Relaxed surfaces of Ni3P (I-4)

Miller indices refer to the conventional cell with roughly a = 8.9 Å, c = 4.3 Å. A slab's termination, or an adsorbate's site, needn't be the most stable one. Unless it was free, the lattice is the bulk crystal's, which may come from another functional.

A (110) slab (24 Ni and 8 P atoms), relaxed in r2SCAN:
32
Lattice="4.3285 0 0 2.1643 6.2692 0 0 0 25.2445" pbc="T T F"
Ni 4.399 2.254 7.231
Ni 3.238 6.099 7.252
P 2.235 1.612 7.381
Ni 2.17 3.784 7.499
P 4.35 4.35 7.777
Ni 5.486 6.176 8.262
Ni 1.029 1.211 9.345
Ni 3.209 2.453 9.298
Ni 3.2 5.073 9.624
Ni 5.355 3.817 9.746
Ni 3.279 0.181 10.664
P 2.074 2.042 11.043
P 4.377 4.753 11.504
Ni 4.24 2.465 11.611
Ni 2.237 4.161 11.924
Ni 1.063 0.298 11.967
Ni 2.237 2.109 13.321
Ni 5.391 5.971 13.277
Ni 4.24 3.805 13.633
P 4.377 1.516 13.74
P 2.074 4.227 14.202
Ni 3.279 6.088 14.58
Ni 1.027 2.452 15.499
Ni 3.2 1.196 15.62
Ni 3.209 3.816 15.946
Ni 5.358 5.058 15.9
Ni 1.158 0.093 16.983
P 4.35 1.919 17.467
Ni 2.17 2.485 17.746
P 2.235 4.657 17.864
Ni 3.238 0.17 17.992
Ni 4.399 4.015 18.014

A (110) slab with H2O added as an adsorbate (2 H, 48 Ni, 1 O and 16 P atoms), relaxed in r2SCAN with the first 32 atoms held:
67
Lattice="2.1643 6.2692 0 -8.6571 0 0 0 0 25.2445" pbc="T T F"
Ni -4.258 2.254 5.981
Ni 0.071 2.254 5.981
Ni -5.419 6.099 6.002
Ni -1.091 6.099 6.002
P -6.422 1.612 6.131
P -2.094 1.612 6.131
Ni -6.487 3.784 6.249
Ni -2.158 3.784 6.249
P -4.307 4.35 6.527
P 0.022 4.35 6.527
Ni -3.171 6.176 7.012
Ni 1.158 6.176 7.012
Ni -5.448 2.453 8.048
Ni -1.12 2.453 8.048
Ni -7.628 1.211 8.095
Ni -3.299 1.211 8.095
Ni -5.457 5.073 8.374
Ni -1.129 5.073 8.374
Ni -3.302 3.817 8.496
Ni 1.027 3.817 8.496
Ni -5.378 0.181 9.414
Ni -1.049 0.181 9.414
P -6.583 2.042 9.793
P -2.254 2.042 9.793
P -4.28 4.753 10.254
P 0.048 4.753 10.254
Ni -4.417 2.465 10.361
Ni -0.089 2.465 10.361
Ni -7.595 0.298 10.717
Ni -3.266 0.298 10.717
Ni -6.42 4.161 10.674
Ni -2.091 4.161 10.674
Ni -3.264 5.972 12.03
Ni 1.059 5.969 12.025
Ni -6.415 2.109 12.075
Ni -2.095 2.112 12.074
Ni -4.41 3.802 12.384
Ni -0.092 3.802 12.387
P -4.28 1.514 12.495
P 0.047 1.512 12.485
P -6.582 4.228 12.944
P -2.26 4.232 12.962
Ni -5.374 6.087 13.327
Ni -1.05 6.085 13.332
Ni -7.635 2.435 14.246
Ni -3.309 2.45 14.257
Ni -5.45 1.181 14.393
Ni -1.139 1.177 14.36
Ni 1.018 5.033 14.642
Ni -5.444 3.818 14.682
Ni -1.127 3.786 14.7
Ni -3.279 5.066 14.698
Ni -3.203 0.048 15.74
Ni -7.478 0.067 15.725
P -4.311 1.866 16.224
P 0.024 1.884 16.207
Ni -2.16 2.44 16.497
Ni -6.479 2.477 16.468
P -6.418 4.636 16.611
P -2.093 4.61 16.625
Ni -1.093 0.139 16.721
Ni -4.256 3.957 16.747
Ni 0.076 3.975 16.767
Ni -5.417 0.13 16.916
H -7.071 0.147 18.765
O -6.151 0.434 18.861
H -6.206 1.394 18.974

A (110) slab with NH3 added as an adsorbate (3 H, 1 N, 48 Ni and 16 P atoms), relaxed in r2SCAN with the first 32 atoms held:
68
Lattice="2.1643 6.2692 0 -8.6571 0 0 0 0 25.2445" pbc="T T F"
Ni -4.258 2.254 5.981
Ni 0.071 2.254 5.981
Ni -5.419 6.099 6.002
Ni -1.091 6.099 6.002
P -6.422 1.612 6.131
P -2.094 1.612 6.131
Ni -6.487 3.784 6.249
Ni -2.158 3.784 6.249
P -4.307 4.35 6.527
P 0.022 4.35 6.527
Ni -3.171 6.176 7.012
Ni 1.158 6.176 7.012
Ni -5.448 2.453 8.048
Ni -1.12 2.453 8.048
Ni -7.628 1.211 8.095
Ni -3.299 1.211 8.095
Ni -5.457 5.073 8.374
Ni -1.129 5.073 8.374
Ni -3.302 3.817 8.496
Ni 1.027 3.817 8.496
Ni -5.378 0.181 9.414
Ni -1.049 0.181 9.414
P -6.583 2.042 9.793
P -2.254 2.042 9.793
P -4.28 4.753 10.254
P 0.048 4.753 10.254
Ni -4.417 2.465 10.361
Ni -0.089 2.465 10.361
Ni -7.595 0.298 10.717
Ni -3.266 0.298 10.717
Ni -6.42 4.161 10.674
Ni -2.091 4.161 10.674
Ni -3.268 5.97 12.026
Ni 1.065 5.972 12.031
Ni -6.422 2.111 12.072
Ni -2.085 2.109 12.075
Ni -4.42 3.803 12.385
Ni -0.084 3.804 12.384
P -4.28 1.513 12.486
P 0.05 1.514 12.494
P -2.254 4.227 12.944
P -6.589 4.232 12.961
Ni -5.377 6.085 13.328
Ni -1.045 6.087 13.326
Ni -3.305 2.44 14.247
Ni -7.633 2.458 14.252
Ni -5.467 1.184 14.36
Ni -1.12 1.188 14.397
Ni -3.309 5.04 14.639
Ni -5.454 3.793 14.698
Ni -1.115 3.824 14.684
Ni 1.052 5.077 14.699
Ni -7.535 0.065 15.733
Ni -3.152 0.078 15.722
P -4.308 1.896 16.209
P 0.017 1.885 16.215
Ni -6.49 2.452 16.501
Ni -2.154 2.488 16.475
P -6.421 4.622 16.617
P -2.093 4.647 16.611
Ni -5.427 0.148 16.715
Ni 0.073 3.971 16.748
Ni -4.254 3.987 16.767
Ni -1.094 0.15 16.926
N -1.668 0.423 18.835
H -2.677 0.309 18.87
H -1.451 1.358 19.164
H 0.915 6.022 19.471
